Relaxed structures: P63/mmc Ti2GaC(0001) on P63/mmc Ru(0001)

3 cells of Ti2GaC(0001) on 4 of Ru(0001), with [01-10] along [11-20]; the film is strained by +1.7% and +1.7% in the plane and −0.7% along its normal. The learned potential PET-MAD placed the film on the substrate, for up to three pairs of terminations. DFT then relaxed up to 6 Å on each side of the interface, with the rest of the substrate held and the rest of the film rigid, and the same atoms of each slab alone.

The interface (6 C, 6 Ga, 24 Ru and 12 Ti atoms), relaxed in r2SCAN+rVV10:
48
Lattice="5.3983 0 0 -2.6992 4.6751 0 0 0 38.4" pbc="T T F"
Ru 0.001 1.557 7.317
Ru 2.7 1.557 7.317
Ru -1.349 3.895 7.317
Ru 1.35 3.895 7.317
Ru 1.35 0.779 9.369
Ru 4.049 0.779 9.369
Ru 0 3.117 9.369
Ru 2.699 3.117 9.369
Ru -0.001 1.557 11.521
Ru 2.699 1.557 11.521
Ru -1.35 3.895 11.521
Ru 1.349 3.895 11.521
Ru 1.344 0.785 13.654
Ru 4.042 0.784 13.664
Ru -0.008 3.117 13.652
Ru 2.689 3.124 13.655
Ru 0.006 1.551 15.761
Ru 2.701 1.577 15.759
Ru -1.352 3.901 15.761
Ru 1.331 3.891 15.758
Ru 1.444 0.771 17.88
Ru 4.039 0.773 17.883
Ru -0.077 3.041 17.881
Ru 2.665 3.224 17.88
Ti 0.376 0.77 20.138
Ti 3.157 2.264 20.138
Ti 0.473 3.923 20.14
C 2.215 0.758 21.321
C -0.455 2.34 21.324
C 2.25 3.862 21.323
Ti 4.035 0.762 22.442
Ti 1.336 2.32 22.435
Ti -1.361 3.877 22.43
Ga 0.438 0.763 24.602
Ga 3.137 2.322 24.602
Ga 0.438 3.88 24.602
Ti 4.034 0.762 26.747
Ti 1.335 2.321 26.747
Ti -1.364 3.879 26.747
C 2.235 0.761 27.877
C -0.464 2.32 27.877
C 2.235 3.878 27.877
Ti 0.436 0.762 29.019
Ti 3.135 2.32 29.019
Ti 0.436 3.878 29.019
Ga 4.041 0.762 31.124
Ga 1.342 2.321 31.124
Ga -1.357 3.879 31.124

The strained slab of P63/mmc Ti2GaC(0001) alone (6 C, 6 Ga and 12 Ti atoms), relaxed in r2SCAN+rVV10:
24
Lattice="5.3983 0 0 -2.6992 4.6751 0 0 0 24" pbc="T T F"
Ti 0.453 0.77 6.535
Ti 3.153 2.329 6.535
Ti 0.453 3.887 6.535
C 2.252 0.769 7.618
C -0.447 2.328 7.618
C 2.252 3.886 7.618
Ti 4.053 0.771 8.781
Ti 1.354 2.33 8.781
Ti -1.346 3.888 8.781
Ga 0.452 0.767 10.934
Ga 3.151 2.325 10.934
Ga 0.451 3.883 10.934
Ti 4.048 0.765 13.079
Ti 1.349 2.324 13.079
Ti -1.35 3.882 13.079
C 2.249 0.764 14.209
C -0.45 2.323 14.209
C 2.249 3.881 14.209
Ti 0.449 0.765 15.35
Ti 3.149 2.323 15.35
Ti 0.449 3.882 15.35
Ga 4.055 0.765 17.456
Ga 1.356 2.324 17.456
Ga -1.343 3.882 17.456

The interface (6 C, 6 Ga, 24 Ru and 12 Ti atoms), relaxed in r2SCAN+rVV10:
48
Lattice="5.3983 0 0 -2.6992 4.6751 0 0 0 38.4" pbc="T T F"
Ru 0.001 1.557 7.385
Ru 2.7 1.557 7.385
Ru -1.349 3.895 7.385
Ru 1.35 3.895 7.385
Ru 1.35 0.779 9.437
Ru 4.049 0.779 9.437
Ru 0 3.117 9.437
Ru 2.699 3.117 9.437
Ru -0.001 1.557 11.589
Ru 2.699 1.557 11.589
Ru -1.35 3.895 11.589
Ru 1.349 3.895 11.589
Ru 1.34 0.782 13.74
Ru 4.048 0.785 13.722
Ru -0.017 3.127 13.722
Ru 2.689 3.113 13.723
Ru 2.706 1.547 15.84
Ru -0.001 1.58 15.841
Ru -1.368 3.89 15.839
Ru 1.347 3.896 15.845
Ru 4.071 0.762 17.901
Ru 2.659 3.099 17.903
Ru -0.005 3.163 17.905
Ru 1.342 0.782 17.96
Ga 2.907 1.121 20.065
Ga 0.26 1.967 20.065
Ga -1.838 3.931 20.065
Ti 1.338 3.894 22.176
Ti 1.338 0.78 22.273
Ti 4.039 2.336 22.255
C 4.928 0.766 23.364
C 2.233 2.352 23.365
C -0.445 3.893 23.364
Ti 3.143 0.777 24.488
Ti 0.441 2.344 24.489
Ti 3.135 3.896 24.488
Ga 1.339 0.778 26.656
Ga 4.038 2.337 26.656
Ga 1.339 3.895 26.656
Ti 3.137 0.779 28.805
Ti 0.438 2.337 28.805
Ti 3.137 3.896 28.805
C 4.937 0.778 29.938
C 2.238 2.337 29.938
C -0.461 3.895 29.938
Ti 1.337 0.777 31.048
Ti 4.036 2.336 31.048
Ti 1.337 3.894 31.048

The strained slab of P63/mmc Ti2GaC(0001) alone (6 C, 6 Ga and 12 Ti atoms), relaxed in r2SCAN+rVV10:
24
Lattice="5.3983 0 0 -2.6992 4.6751 0 0 0 24" pbc="T T F"
Ga 3.166 0.763 6.515
Ga 0.459 2.332 6.515
Ga 3.143 3.893 6.515
Ti 1.357 0.771 8.625
Ti -1.344 2.33 8.624
Ti 1.356 3.887 8.63
C -0.443 0.771 9.778
C 2.256 2.33 9.779
C -0.443 3.888 9.779
Ti 3.156 0.773 10.897
Ti 0.457 2.33 10.897
Ti -2.241 3.889 10.897
Ga 1.357 0.772 13.069
Ga -1.342 2.331 13.069
Ga 1.357 3.889 13.069
Ti 3.156 0.773 15.219
Ti 0.457 2.331 15.219
Ti -2.243 3.89 15.219
C -0.443 0.772 16.351
C 2.256 2.331 16.351
C -0.443 3.889 16.351
Ti 1.355 0.772 17.461
Ti -1.344 2.33 17.461
Ti 1.355 3.888 17.461
